Relaxed structures from a DFT study of these cases:
- a 2-atom Au cluster on monolayer 1T-HfS2
- a single Au adatom on monolayer 1T-HfS2
- a 3-atom Au cluster on monolayer 1T-HfS2
- a 4-atom Au cluster on monolayer 1T-HfS2
- a 5-atom Au cluster on monolayer 1T-HfS2
- a 6-atom Au cluster on monolayer 1T-HfS2

They can include metastable forms and reference structures, such as a clean host or a free molecule. Learned potentials proposed many of the starting structures, and made any amorphous part.

A slab (Au3Hf16S32), relaxed in rev-vdW-DF2:
51
Lattice="14.5171 0 0 7.2586 12.5722 0 0 0 21.3752" pbc="T T F"
S 3.627 2.097 1.989
S 7.287 2.073 1.981
S 10.887 2.089 2.004
S 14.501 2.089 1.963
S 5.436 5.233 1.977
S 9.08 5.231 1.984
S 12.706 5.236 1.999
S 16.329 5.256 1.963
S 7.252 8.386 1.975
S 10.898 8.38 1.985
S 14.522 8.386 2.004
S 18.132 8.427 1.962
S 9.075 11.534 1.977
S 12.736 11.511 1.981
S 16.326 11.528 2.016
S 19.914 11.514 1.961
Hf 16.29 3.167 3.349
Hf 5.498 3.116 3.391
Hf 7.263 6.288 3.42
Hf 10.887 6.287 3.439
Hf 18.152 6.364 3.37
Hf 5.444 9.428 3.446
Hf 9.074 9.423 3.421
Hf 10.938 12.538 3.391
Hf 21.711 12.527 3.369
Hf 10.871 0.004 3.472
Hf 9.084 3.15 3.455
Hf 12.69 3.144 3.452
Hf 14.51 6.296 3.452
Hf 12.703 9.416 3.456
Hf 16.32 9.441 3.472
Hf 14.531 12.564 3.48
S 1.79 1.004 4.845
S 3.655 4.234 4.845
S 12.721 1.038 4.888
S 5.425 1.058 4.885
S 9.073 1.056 4.928
S 7.249 4.194 4.884
S 10.895 4.195 4.911
S 14.545 4.175 4.885
S 5.438 7.33 4.878
S 9.067 7.338 4.882
S 12.703 7.326 4.911
S 16.349 7.322 4.889
S 7.259 10.484 4.878
S 10.881 10.484 4.884
S 14.51 10.473 4.928
S 18.153 10.473 4.911
Au 1.884 1.526 7.088
Au 3.248 3.888 7.088
Au 2.39 2.809 9.303

A slab (Au4Hf16S32), relaxed in r2SCAN+rVV10:
52
Lattice="14.534 0 0 7.267 12.5868 0 0 0 21.4" pbc="T T F"
S 3.642 2.098 1.994
S 7.286 2.09 2.014
S 10.903 2.057 2.044
S 14.542 2.098 1.979
S 5.454 5.241 1.996
S 12.718 5.249 1.989
S 16.36 5.241 1.987
S 9.096 5.264 1.978
S 7.265 8.394 1.999
S 10.914 8.386 1.989
S 14.533 8.391 1.99
S 18.171 8.386 1.98
S 9.082 11.542 1.993
S 12.704 11.518 1.98
S 16.392 11.558 2.046
S 19.941 11.563 2.056
Hf 3.613 0.006 3.436
Hf 14.518 0.009 3.422
Hf 1.819 3.143 3.429
Hf 5.455 3.144 3.445
Hf 12.72 3.149 3.416
Hf 9.102 3.206 3.389
Hf 3.637 6.293 3.433
Hf 7.252 6.306 3.437
Hf 10.911 6.295 3.447
Hf 14.548 6.285 3.421
Hf 9.108 9.427 3.411
Hf 12.722 9.428 3.449
Hf 16.35 9.435 3.418
Hf 19.967 9.447 3.425
Hf 14.492 12.543 3.382
Hf 10.895 0.004 3.617
S 1.815 1.048 4.873
S 5.443 1.034 4.859
S 8.986 1.104 4.894
S 12.77 1.099 4.907
S 3.634 4.192 4.869
S 7.272 4.206 4.862
S 10.898 4.197 4.874
S 14.539 4.197 4.861
S 5.447 7.341 4.876
S 9.088 7.343 4.865
S 12.727 7.335 4.874
S 16.349 7.335 4.863
S 18.147 10.414 4.909
S 7.297 10.473 4.864
S 10.9 10.484 4.865
S 14.531 10.492 4.871
Au 10.195 0.402 6.706
Au 20.823 11.062 6.897
Au 19.108 12.04 8.463
Au 9.671 0.712 9.253

A slab (Au4Hf16S32), relaxed in r2SCAN+rVV10:
52
Lattice="14.534 0 0 7.267 12.5868 0 0 0 21.4" pbc="T T F"
S 10.881 2.096 1.949
S 12.713 5.251 1.949
S 14.543 2.081 1.967
S 16.367 5.233 1.978
S 9.074 5.275 1.965
S 7.267 8.374 1.996
S 10.899 8.392 1.967
S 14.528 8.392 1.95
S 18.188 8.392 1.968
S 9.099 11.546 1.997
S 12.684 11.534 1.966
S 20.025 11.512 1.964
S 16.342 11.557 1.951
S 7.151 2.166 2.149
S 3.749 2.162 2.18
S 5.454 5.113 2.182
Hf 18.218 12.558 3.344
Hf 16.322 3.124 3.399
Hf 9.078 3.188 3.364
Hf 12.708 3.156 3.384
Hf 10.908 6.299 3.412
Hf 14.536 6.292 3.393
Hf 18.172 6.329 3.399
Hf 5.464 9.428 3.445
Hf 9.097 9.432 3.417
Hf 12.717 9.433 3.412
Hf 16.338 9.444 3.384
Hf 7.283 12.581 3.443
Hf 14.495 12.573 3.364
Hf 3.63 0.002 3.458
Hf 7.266 6.295 3.457
Hf 5.44 3.15 3.932
S 9.12 1.027 4.81
S 12.702 1.051 4.824
S 10.916 4.191 4.831
S 14.497 4.2 4.832
S 12.726 7.338 4.841
S 16.327 7.372 4.831
S 14.545 10.478 4.83
S 18.159 10.503 4.824
S 1.795 1.05 4.892
S 5.439 7.356 4.89
S 9.113 7.353 4.866
S 7.276 10.485 4.866
S 10.905 10.459 4.866
S 5.478 0.849 4.965
S 3.405 4.328 4.97
S 7.452 4.27 4.962
Au 4.879 3.476 6.679
Au 8.83 1.199 7.062
Au 6.667 2.447 8.122
Au 8.554 1.363 9.594

A slab (Au4Hf16S32), relaxed in r2SCAN+rVV10:
52
Lattice="14.534 0 0 7.267 12.5868 0 0 0 21.4" pbc="T T F"
S 3.657 2.089 1.944
S 14.547 2.112 1.919
S 9.097 11.529 1.949
S 7.268 2.081 1.982
S 5.436 5.246 1.967
S 9.078 5.233 1.963
S 16.338 5.248 1.975
S 12.72 5.251 1.951
S 7.254 8.402 1.976
S 10.905 8.403 1.983
S 14.531 8.427 1.987
S 18.154 8.412 2.015
S 12.743 11.536 1.997
S 10.885 1.966 2.127
S 19.858 11.576 2.147
S 16.456 11.592 2.185
Hf 0.008 0.001 3.352
Hf 3.639 0.001 3.401
Hf 1.853 3.114 3.351
Hf 9.082 3.144 3.414
Hf 12.697 3.139 3.356
Hf 5.463 3.15 3.414
Hf 7.26 6.283 3.397
Hf 10.893 6.291 3.402
Hf 14.527 6.33 3.374
Hf 18.164 6.294 3.428
Hf 5.474 9.43 3.431
Hf 9.079 9.441 3.418
Hf 7.268 0.003 3.461
Hf 12.7 9.45 3.452
Hf 16.324 9.44 3.453
Hf 10.909 0.001 3.896
S 1.829 1.06 4.82
S 3.624 4.18 4.832
S 10.902 4.214 4.84
S 14.572 4.216 4.833
S 9.079 7.338 4.836
S 12.715 7.324 4.848
S 5.418 1.063 4.862
S 12.927 1.167 4.872
S 7.253 4.213 4.85
S 5.46 7.31 4.858
S 16.328 7.306 4.861
S 7.286 10.503 4.855
S 10.885 10.501 4.859
S 14.509 10.48 4.904
S 8.938 1.156 4.974
S 18.161 10.265 5.013
Au 18.327 12.107 6.65
Au 13.456 3.705 6.805
Au 11.761 1.697 7.741
Au 12.483 3.748 9.17

A slab (Au4Hf16S32), relaxed in PBEsol:
52
Lattice="14.3895 0 0 7.1948 12.4617 0 0 0 21.1873" pbc="T T F"
S 10.767 2.074 1.915
S 14.398 2.061 1.924
S 8.981 5.219 1.925
S 12.587 5.197 1.905
S 16.209 5.18 1.937
S 10.794 8.307 1.92
S 14.383 8.309 1.905
S 18.005 8.308 1.925
S 12.561 11.421 1.926
S 16.178 11.447 1.916
S 19.822 11.402 1.925
S 7.195 8.289 1.95
S 9.011 11.432 1.95
S 3.713 2.141 2.129
S 7.083 2.142 2.103
S 5.398 5.06 2.129
Hf 8.987 3.155 3.34
Hf 14.352 12.448 3.341
Hf 18.034 12.434 3.323
Hf 3.595 0 3.424
Hf 12.581 3.124 3.351
Hf 16.159 3.094 3.365
Hf 7.193 6.233 3.423
Hf 10.798 6.235 3.376
Hf 14.39 6.23 3.357
Hf 17.991 6.267 3.365
Hf 5.41 9.336 3.406
Hf 9.007 9.338 3.375
Hf 12.591 9.34 3.376
Hf 16.176 9.35 3.351
Hf 7.21 12.455 3.406
Hf 5.387 3.121 3.865
S 9.029 1.018 4.809
S 12.579 1.043 4.8
S 10.81 4.153 4.808
S 14.353 4.162 4.806
S 9.024 7.282 4.838
S 12.6 7.264 4.813
S 16.163 7.297 4.806
S 7.207 10.378 4.835
S 10.796 10.352 4.838
S 14.399 10.369 4.808
S 17.978 10.393 4.8
S 5.419 0.847 4.941
S 1.778 1.04 4.86
S 7.372 4.23 4.94
S 5.384 7.286 4.86
S 3.376 4.282 4.95
Au 4.851 3.431 6.611
Au 8.727 1.195 7.04
Au 6.593 2.427 8.123
Au 8.48 1.341 9.577

A slab (Au4Hf16S32), relaxed in rev-vdW-DF2:
52
Lattice="14.5171 0 0 7.2586 12.5722 0 0 0 21.3752" pbc="T T F"
S 10.868 2.094 1.931
S 12.698 5.245 1.933
S 9.063 5.271 1.948
S 14.509 8.382 1.934
S 12.668 11.518 1.949
S 16.323 11.543 1.931
S 20.003 11.499 1.948
S 14.526 2.077 1.95
S 16.348 5.229 1.959
S 7.26 8.364 1.981
S 10.888 8.382 1.952
S 18.167 8.383 1.951
S 9.089 11.532 1.981
S 7.142 2.163 2.129
S 3.746 2.159 2.164
S 5.447 5.106 2.164
Hf 18.196 12.543 3.339
Hf 16.302 3.122 3.392
Hf 9.068 3.183 3.355
Hf 12.693 3.152 3.38
Hf 10.895 6.291 3.411
Hf 14.518 6.285 3.39
Hf 18.15 6.322 3.392
Hf 5.457 9.418 3.442
Hf 9.087 9.421 3.413
Hf 12.702 9.422 3.412
Hf 16.319 9.432 3.38
Hf 7.275 12.566 3.44
Hf 14.479 12.558 3.355
Hf 3.626 0.001 3.455
Hf 7.256 6.288 3.454
Hf 5.435 3.148 3.927
S 9.108 1.027 4.82
S 12.685 1.05 4.832
S 10.903 4.185 4.84
S 14.479 4.196 4.842
S 16.308 7.364 4.841
S 14.53 10.467 4.84
S 18.136 10.491 4.832
S 1.794 1.051 4.898
S 5.431 7.348 4.897
S 9.103 7.345 4.877
S 12.711 7.329 4.852
S 10.893 10.446 4.878
S 7.268 10.472 4.875
S 5.474 0.847 4.971
S 3.401 4.323 4.977
S 7.447 4.264 4.97
Au 4.885 3.466 6.702
Au 8.849 1.18 7.095
Au 6.673 2.437 8.189
Au 8.592 1.332 9.657

A slab (Au5Hf16S32, net moment 0.9 μB), relaxed in r2SCAN+rVV10:
53
Lattice="14.534 0 0 7.267 12.5868 0 0 0 21.4" pbc="T T F"
S 3.646 2.11 2.011
S 7.307 2.089 2.013
S 10.907 2.102 2.039
S 14.517 2.093 2.01
S 5.483 5.227 1.974
S 9.069 5.223 2.004
S 12.693 5.231 1.988
S 16.372 5.232 1.965
S 7.268 8.39 2.007
S 10.902 8.385 1.991
S 14.547 8.405 1.979
S 18.172 8.417 1.981
S 19.986 11.55 2.023
S 9.083 11.551 2.013
S 12.733 11.578 1.99
S 16.363 11.568 2.008
Hf 3.681 6.306 3.337
Hf 14.533 6.262 3.332
Hf 5.499 3.111 3.421
Hf 16.322 3.12 3.415
Hf 10.848 6.274 3.407
Hf 9.08 9.445 3.434
Hf 19.985 9.444 3.446
Hf 12.712 9.487 3.378
Hf 16.344 9.49 3.421
Hf 3.631 0.006 3.453
Hf 7.274 -0.001 3.482
Hf 10.904 0.002 3.476
Hf 9.088 3.135 3.488
Hf 12.71 3.141 3.478
Hf 7.264 6.293 3.455
Hf 7.263 12.578 3.466
S 3.649 4.194 4.848
S 16.346 7.324 4.83
S 12.695 7.35 4.83
S 5.441 1.048 4.899
S 9.081 1.041 4.926
S 1.812 1.062 4.893
S 12.718 1.05 4.915
S 7.25 4.194 4.899
S 10.901 4.215 4.903
S 14.543 4.23 4.866
S 5.414 7.321 4.87
S 9.08 7.338 4.881
S 7.263 10.477 4.892
S 10.906 10.478 4.87
S 14.515 10.46 4.881
S 18.154 10.469 4.894
Au 13.415 7.424 7.037
Au 3.327 4.825 7.06
Au 16.09 6.897 7.111
Au 16.995 5.71 9.329
Au 14.609 7.155 9.314

A slab (Au5Hf16S32), relaxed in r2SCAN+rVV10:
53
Lattice="14.534 0 0 7.267 12.5868 0 0 0 21.4" pbc="T T F"
S 18.206 8.408 1.929
S 3.654 2.086 2.042
S 7.269 2.099 2.016
S 10.874 2.092 1.995
S 14.546 2.091 2.019
S 5.478 5.218 1.99
S 9.064 5.225 1.997
S 12.695 5.233 1.977
S 16.362 5.199 1.959
S 7.286 8.396 2.016
S 10.901 8.405 2.02
S 14.497 8.42 1.953
S 9.098 11.545 2.049
S 12.716 11.563 2.039
S 16.34 11.58 1.982
S 19.999 11.551 2.013
Hf 3.644 6.305 3.344
Hf 14.555 6.305 3.326
Hf 16.365 9.446 3.328
Hf 1.831 3.122 3.446
Hf 12.675 3.124 3.402
Hf 7.259 6.3 3.448
Hf 10.859 6.269 3.404
Hf 5.464 9.448 3.435
Hf 12.706 9.467 3.444
Hf 18.17 12.578 3.444
Hf 0.004 0.002 3.475
Hf 3.634 0 3.501
Hf 7.268 0.019 3.469
Hf 5.47 3.136 3.469
Hf 9.074 3.141 3.475
Hf 9.088 9.442 3.477
S 16.358 7.354 4.748
S 14.498 4.2 4.848
S 12.703 7.31 4.847
S 9.095 1.046 4.903
S 1.81 1.066 4.926
S 5.464 1.056 4.927
S 12.699 1.057 4.887
S 3.645 4.236 4.9
S 7.269 4.206 4.905
S 10.902 4.196 4.882
S 5.422 7.335 4.858
S 9.082 7.323 4.89
S 7.253 10.482 4.907
S 10.914 10.474 4.926
S 14.581 10.473 4.895
S 18.143 10.468 4.851
Au 15.054 5.003 6.988
Au 13.673 7.422 6.983
Au 3.138 5.261 7.128
Au 15.211 9.547 7.167
Au 16.155 7.231 8.054

A slab (Au5Hf16S32), relaxed in r2SCAN+rVV10:
53
Lattice="14.534 0 0 7.267 12.5868 0 0 0 21.4" pbc="T T F"
S 7.243 8.405 1.923
S 3.61 2.111 2.021
S 7.248 2.102 2.031
S 10.92 2.086 2.003
S 14.542 2.104 2.04
S 5.4 5.208 1.98
S 9.082 5.22 1.954
S 12.765 5.216 1.98
S 16.349 5.233 2.039
S 10.921 8.405 1.954
S 14.554 8.379 2.003
S 18.157 8.385 2.016
S 16.347 11.539 2.023
S 19.983 11.55 2.015
S 9.09 11.599 1.98
S 12.704 11.551 2.031
Hf 7.218 6.289 3.297
Hf 10.945 6.268 3.339
Hf 9.063 9.484 3.295
Hf 9.116 3.125 3.411
Hf 12.752 9.422 3.41
Hf 19.972 9.447 3.438
Hf 3.635 0.043 3.464
Hf 7.269 -0.001 3.464
Hf 14.525 0.009 3.469
Hf 5.413 3.123 3.463
Hf 12.724 3.139 3.473
Hf 16.339 3.154 3.503
Hf 14.544 6.291 3.473
Hf 18.156 6.297 3.47
Hf 16.355 9.443 3.462
Hf 18.167 12.581 3.462
S 9.086 7.343 4.742
S 5.497 7.329 4.85
S 7.304 10.456 4.849
S 1.815 1.038 4.921
S 5.45 1.049 4.918
S 12.717 1.046 4.914
S 9.088 1.064 4.893
S 3.643 4.203 4.921
S 7.274 4.215 4.868
S 10.888 4.228 4.858
S 14.521 4.203 4.928
S 12.684 7.338 4.858
S 16.354 7.345 4.913
S 10.888 10.475 4.867
S 14.524 10.478 4.892
S 18.183 10.48 4.902
Au 7.621 5.054 7.035
Au 8.993 7.398 7.048
Au 10.336 9.757 7.035
Au 8.172 6.254 9.285
Au 9.569 8.682 9.285

A slab (Au5Hf16S32), relaxed in PBEsol:
53
Lattice="14.3895 0 0 7.1948 12.4617 0 0 0 21.1873" pbc="T T F"
S 10.762 2.068 1.944
S 16.191 5.142 1.934
S 5.418 5.159 1.942
S 8.97 5.169 1.941
S 12.582 5.187 1.937
S 14.348 8.336 1.936
S 18.018 8.327 1.887
S 16.171 11.46 1.944
S 3.617 2.07 2.005
S 7.193 2.074 1.972
S 14.411 2.078 1.974
S 7.214 8.313 1.957
S 10.805 8.327 1.974
S 9.011 11.434 1.994
S 12.594 11.444 2.005
S 19.8 11.438 1.958
Hf 3.611 6.245 3.309
Hf 14.414 6.245 3.32
Hf 16.206 9.352 3.31
Hf 0.003 0.001 3.43
Hf 7.197 0.023 3.442
Hf 1.816 3.089 3.425
Hf 5.419 3.104 3.438
Hf 8.983 3.109 3.433
Hf 12.546 3.091 3.357
Hf 7.187 6.238 3.4
Hf 10.747 6.205 3.354
Hf 8.996 9.348 3.428
Hf 5.412 9.356 3.389
Hf 12.578 9.376 3.427
Hf 17.99 12.452 3.404
Hf 3.598 0 3.465
S 16.204 7.279 4.745
S 14.342 4.143 4.836
S 10.792 4.155 4.844
S 8.99 7.249 4.849
S 12.556 7.232 4.835
S 5.373 7.266 4.823
S 17.972 10.366 4.824
S 1.788 1.047 4.899
S 5.407 1.045 4.906
S 9.011 1.037 4.875
S 12.573 1.046 4.852
S 3.617 4.199 4.887
S 7.201 4.17 4.873
S 7.183 10.377 4.87
S 10.793 10.371 4.899
S 14.439 10.377 4.89
Au 14.893 4.946 6.944
Au 13.523 7.335 6.939
Au 3.12 5.21 7.036
Au 15.059 9.464 7.066
Au 16 7.167 8.003

A slab (Au5Hf16S32), relaxed in rev-vdW-DF2:
53
Lattice="14.5171 0 0 7.2586 12.5722 0 0 0 21.3752" pbc="T T F"
S 12.677 5.224 1.95
S 16.345 5.187 1.931
S 14.478 8.418 1.931
S 18.187 8.405 1.908
S 3.653 2.081 2.026
S 7.259 2.094 2.007
S 10.854 2.087 1.982
S 14.531 2.086 2
S 5.476 5.207 1.972
S 9.05 5.215 1.982
S 7.279 8.386 2.002
S 10.888 8.399 2.001
S 9.087 11.533 2.036
S 19.976 11.54 2.002
S 12.702 11.553 2.026
S 16.321 11.569 1.971
Hf 3.641 6.299 3.327
Hf 14.541 6.299 3.304
Hf 16.347 9.434 3.324
Hf 1.831 3.119 3.438
Hf 12.659 3.12 3.391
Hf 7.25 6.293 3.448
Hf 10.846 6.261 3.392
Hf 5.458 9.438 3.432
Hf 12.692 9.457 3.44
Hf 18.148 12.562 3.448
Hf 0.003 0.003 3.476
Hf 3.629 0 3.502
Hf 7.259 0.019 3.474
Hf 5.463 3.132 3.47
Hf 9.062 3.137 3.48
Hf 9.078 9.431 3.475
S 14.482 4.203 4.846
S 12.696 7.297 4.847
S 16.335 7.337 4.753
S 9.084 1.043 4.92
S 1.808 1.071 4.936
S 5.456 1.055 4.943
S 12.684 1.062 4.898
S 3.636 4.239 4.904
S 7.258 4.203 4.921
S 10.894 4.193 4.889
S 5.41 7.325 4.863
S 9.076 7.312 4.898
S 7.245 10.469 4.919
S 10.904 10.46 4.936
S 14.565 10.456 4.905
S 18.121 10.452 4.862
Au 15.019 4.971 7.026
Au 13.628 7.407 7.023
Au 3.15 5.224 7.17
Au 15.178 9.561 7.203
Au 16.137 7.221 8.106

A slab (Au5Hf16S32), relaxed in PBEsol:
53
Lattice="14.3895 0 0 7.1948 12.4617 0 0 0 21.1873" pbc="T T F"
S 5.347 5.151 1.942
S 8.989 5.169 1.918
S 12.639 5.164 1.932
S 7.175 8.319 1.888
S 10.81 8.323 1.918
S 9.005 11.486 1.941
S 3.577 2.089 1.983
S 7.173 2.084 1.991
S 10.81 2.067 1.956
S 14.4 2.083 1.991
S 16.188 5.18 1.991
S 14.407 8.297 1.956
S 17.978 8.301 1.968
S 12.574 11.438 1.99
S 16.183 11.426 1.973
S 19.787 11.434 1.968
Hf 7.145 6.224 3.271
Hf 10.836 6.205 3.306
Hf 8.974 9.392 3.27
Hf 3.599 0.042 3.438
Hf 14.38 0.009 3.432
Hf 5.36 3.092 3.438
Hf 9.024 3.094 3.38
Hf 12.598 3.107 3.432
Hf 14.4 6.229 3.432
Hf 17.974 6.234 3.433
Hf 12.625 9.33 3.379
Hf 16.193 9.35 3.42
Hf 19.773 9.353 3.401
Hf 14.391 12.46 3.427
Hf 17.986 12.456 3.42
Hf 16.177 3.122 3.466
S 8.998 7.267 4.731
S 10.783 4.184 4.829
S 5.439 7.256 4.823
S 12.56 7.262 4.829
S 7.227 10.354 4.823
S 1.792 1.03 4.895
S 5.4 1.036 4.897
S 9 1.05 4.863
S 12.588 1.035 4.882
S 3.601 4.164 4.895
S 7.202 4.172 4.855
S 14.375 4.162 4.898
S 16.189 7.274 4.882
S 10.78 10.369 4.855
S 14.383 10.374 4.863
S 18 10.377 4.871
Au 7.555 4.988 7.003
Au 8.921 7.312 7.018
Au 10.249 9.657 7.003
Au 8.124 6.173 9.256
Au 9.505 8.574 9.256

A slab (Au5Hf16S32), relaxed in rev-vdW-DF2:
53
Lattice="14.5171 0 0 7.2586 12.5722 0 0 0 21.3752" pbc="T T F"
S 9.072 5.214 1.937
S 7.232 8.396 1.905
S 10.908 8.395 1.937
S 3.606 2.109 2.006
S 7.239 2.099 2.014
S 10.91 2.083 1.986
S 14.527 2.103 2.024
S 5.391 5.199 1.963
S 12.753 5.209 1.963
S 16.331 5.226 2.024
S 14.538 8.368 1.986
S 18.136 8.375 2
S 12.69 11.54 2.014
S 16.329 11.526 2.006
S 19.961 11.537 2
S 9.081 11.59 1.963
Hf 7.208 6.282 3.288
Hf 10.932 6.26 3.334
Hf 9.052 9.474 3.288
Hf 9.106 3.122 3.406
Hf 12.737 9.411 3.405
Hf 19.949 9.436 3.435
Hf 3.632 0.043 3.462
Hf 7.26 -0.001 3.46
Hf 14.508 0.009 3.467
Hf 5.407 3.119 3.462
Hf 12.71 3.135 3.47
Hf 16.321 3.149 3.502
Hf 14.528 6.284 3.47
Hf 18.134 6.289 3.467
Hf 16.336 9.432 3.458
Hf 18.146 12.567 3.458
S 9.073 7.334 4.754
S 1.812 1.036 4.932
S 5.445 1.047 4.93
S 12.701 1.044 4.923
S 9.077 1.063 4.901
S 3.638 4.199 4.932
S 7.266 4.214 4.873
S 10.876 4.223 4.865
S 14.504 4.199 4.939
S 5.492 7.319 4.856
S 12.669 7.328 4.865
S 16.334 7.337 4.923
S 7.296 10.443 4.856
S 10.871 10.459 4.873
S 14.506 10.466 4.901
S 18.161 10.468 4.911
Au 7.614 5.007 7.073
Au 9 7.377 7.079
Au 10.357 9.762 7.073
Au 8.19 6.214 9.34
Au 9.598 8.662 9.34

A slab (Au6Hf16S32), relaxed in r2SCAN+rVV10:
54
Lattice="14.534 0 0 7.267 12.5868 0 0 0 21.4" pbc="T T F"
S 3.635 2.118 2.009
S 7.272 2.097 2.033
S 10.899 2.098 2.034
S 14.537 2.118 2.009
S 5.433 5.236 2.008
S 9.086 5.204 1.986
S 12.737 5.237 2.008
S 16.351 5.245 2.02
S 7.239 8.376 1.956
S 10.934 8.376 1.96
S 14.553 8.382 2.009
S 18.152 8.38 2.007
S 16.353 11.543 2.034
S 9.087 11.575 1.961
S 12.754 11.56 1.986
S 19.951 11.56 1.986
Hf 7.28 6.291 3.394
Hf 10.888 6.291 3.4
Hf 9.084 9.44 3.366
Hf 12.713 9.454 3.401
Hf 19.988 9.453 3.394
Hf 10.91 12.576 3.402
Hf 21.792 12.577 3.401
Hf 7.269 0.001 3.474
Hf 10.899 0 3.476
Hf 5.451 3.145 3.459
Hf 9.084 3.145 3.476
Hf 12.715 3.145 3.462
Hf 16.35 3.155 3.457
Hf 14.541 6.288 3.457
Hf 18.158 6.288 3.457
Hf 16.35 9.441 3.459
S 9.079 7.353 4.812
S 7.273 10.479 4.812
S 10.89 10.482 4.816
S 1.815 1.039 4.888
S 5.428 1.038 4.888
S 9.082 1.048 4.914
S 12.739 1.037 4.889
S 3.632 4.195 4.9
S 7.262 4.222 4.886
S 10.901 4.22 4.889
S 14.531 4.194 4.9
S 5.457 7.346 4.884
S 12.708 7.347 4.887
S 16.349 7.341 4.9
S 14.514 10.475 4.888
S 18.187 10.472 4.887
Au 6.528 7.953 7.011
Au 11.632 7.954 7.013
Au 9.08 12.388 7.013
Au 7.709 10.225 7.637
Au 10.437 10.218 7.629
Au 9.079 7.852 7.662

A slab (Au6Hf16S32), relaxed in r2SCAN+rVV10:
54
Lattice="14.534 0 0 7.267 12.5868 0 0 0 21.4" pbc="T T F"
S 14.503 8.374 1.927
S 3.635 2.099 2.037
S 7.274 2.12 2.02
S 10.893 2.12 2.015
S 14.536 2.099 2.033
S 5.474 5.24 2.02
S 9.082 5.244 2.036
S 12.684 5.235 2.008
S 16.358 5.206 1.978
S 7.283 8.373 2.014
S 10.876 8.368 2.008
S 18.204 8.372 1.955
S 9.086 11.54 2.033
S 12.688 11.563 1.978
S 16.353 11.579 1.956
S 20.018 11.558 1.987
Hf 16.344 9.436 3.34
Hf 14.542 6.289 3.374
Hf 18.152 6.293 3.402
Hf 12.718 9.45 3.374
Hf 19.984 9.452 3.403
Hf 14.526 12.573 3.403
Hf 18.177 12.58 3.404
Hf 0 0 3.469
Hf 3.631 0 3.474
Hf 1.816 3.145 3.474
Hf 5.452 3.148 3.467
Hf 12.717 3.146 3.462
Hf 9.084 3.157 3.474
Hf 7.275 6.29 3.476
Hf 10.891 6.288 3.474
Hf 9.083 9.44 3.462
S 16.332 7.362 4.792
S 14.542 10.463 4.792
S 18.156 10.481 4.816
S 1.818 1.049 4.91
S 5.474 1.035 4.89
S 9.089 1.032 4.896
S 12.698 1.039 4.889
S 3.633 4.223 4.89
S 7.266 4.195 4.917
S 10.904 4.195 4.913
S 14.531 4.228 4.879
S 9.086 7.346 4.914
S 5.438 7.357 4.896
S 12.742 7.357 4.882
S 7.25 10.477 4.888
S 10.927 10.47 4.879
Au 18.741 7.764 6.997
Au 13.76 7.941 7.031
Au 16.093 12.352 6.995
Au 17.553 10.137 7.25
Au 16.265 7.814 7.873
Au 14.897 10.18 7.866

A slab (Au6Hf16S32), relaxed in r2SCAN+rVV10:
54
Lattice="14.534 0 0 7.267 12.5868 0 0 0 21.4" pbc="T T F"
S 10.932 8.373 1.917
S 9.082 11.581 1.949
S 3.623 2.124 2.026
S 7.263 2.1 2.037
S 10.899 2.101 2.03
S 14.544 2.124 2.017
S 5.422 5.24 2.026
S 9.075 5.207 1.974
S 12.756 5.234 2.011
S 16.352 5.244 2.049
S 7.227 8.371 1.952
S 14.561 8.363 2.012
S 18.151 8.371 2.019
S 16.346 11.537 2.03
S 12.746 11.562 1.974
S 19.949 11.556 1.983
Hf 9.092 9.435 3.329
Hf 7.283 6.293 3.401
Hf 10.894 6.289 3.364
Hf 12.718 9.448 3.368
Hf 19.985 9.452 3.404
Hf 10.909 12.572 3.399
Hf 21.791 12.58 3.398
Hf 7.269 0 3.472
Hf 10.901 -0.001 3.462
Hf 5.448 3.148 3.472
Hf 9.085 3.144 3.472
Hf 12.718 3.144 3.465
Hf 16.349 3.155 3.488
Hf 14.544 6.288 3.486
Hf 18.159 6.291 3.487
Hf 16.353 9.441 3.465
S 9.106 7.364 4.782
S 7.282 10.483 4.814
S 10.892 10.46 4.782
S 1.81 1.023 4.899
S 5.427 1.032 4.889
S 9.083 1.049 4.906
S 12.734 1.036 4.885
S 3.637 4.194 4.926
S 7.27 4.224 4.89
S 10.903 4.23 4.876
S 14.527 4.195 4.923
S 16.349 7.35 4.922
S 5.468 7.36 4.901
S 12.685 7.36 4.884
S 14.506 10.471 4.876
S 18.186 10.481 4.887
Au 6.73 7.725 6.995
Au 11.678 7.951 7.034
Au 9.389 12.338 6.995
Au 7.931 10.106 7.188
Au 9.186 7.807 7.923
Au 10.552 10.176 7.929

A slab (Au6Hf16S32), relaxed in r2SCAN+rVV10:
54
Lattice="14.534 0 0 7.267 12.5868 0 0 0 21.4" pbc="T T F"
S 18.174 8.347 1.949
S 16.316 11.566 1.949
S 20.025 11.561 1.939
S 3.635 2.099 2.034
S 7.272 2.114 2.029
S 10.89 2.138 1.986
S 14.538 2.108 2.019
S 5.467 5.24 2.029
S 9.092 5.249 2.029
S 12.712 5.248 2.027
S 16.339 5.229 2.01
S 7.296 8.362 1.986
S 10.901 8.385 2.027
S 14.503 8.374 1.972
S 9.095 11.536 2.019
S 12.698 11.536 2.01
Hf 10.911 -0.001 3.335
Hf 5.456 9.449 3.335
Hf 16.344 9.436 3.349
Hf 0.002 0.001 3.445
Hf 18.148 6.283 3.422
Hf 14.516 12.576 3.421
Hf 5.45 3.146 3.472
Hf 12.717 3.144 3.459
Hf 16.347 3.145 3.469
Hf 9.087 3.166 3.465
Hf 7.285 6.286 3.464
Hf 10.911 6.299 3.476
Hf 14.536 6.298 3.457
Hf 9.082 9.44 3.459
Hf 12.723 9.441 3.457
Hf 10.896 12.585 3.469
S 18.167 10.489 4.747
S 1.805 1.042 4.899
S 5.462 1.038 4.895
S 9.097 1.033 4.872
S 12.684 1.024 4.854
S 3.63 4.212 4.895
S 7.268 4.196 4.911
S 10.905 4.191 4.907
S 14.53 4.2 4.897
S 9.082 7.349 4.907
S 12.729 7.349 4.901
S 5.443 7.362 4.872
S 16.36 7.375 4.855
S 7.229 10.473 4.854
S 10.902 10.483 4.897
S 14.567 10.481 4.855
Au 9.516 0.188 7.099
Au 4.922 8.147 7.099
Au 18.116 10.459 7.112
Au 18.73 9.172 9.374
Au 17.308 11.634 9.375
Au 17.979 10.38 11.555
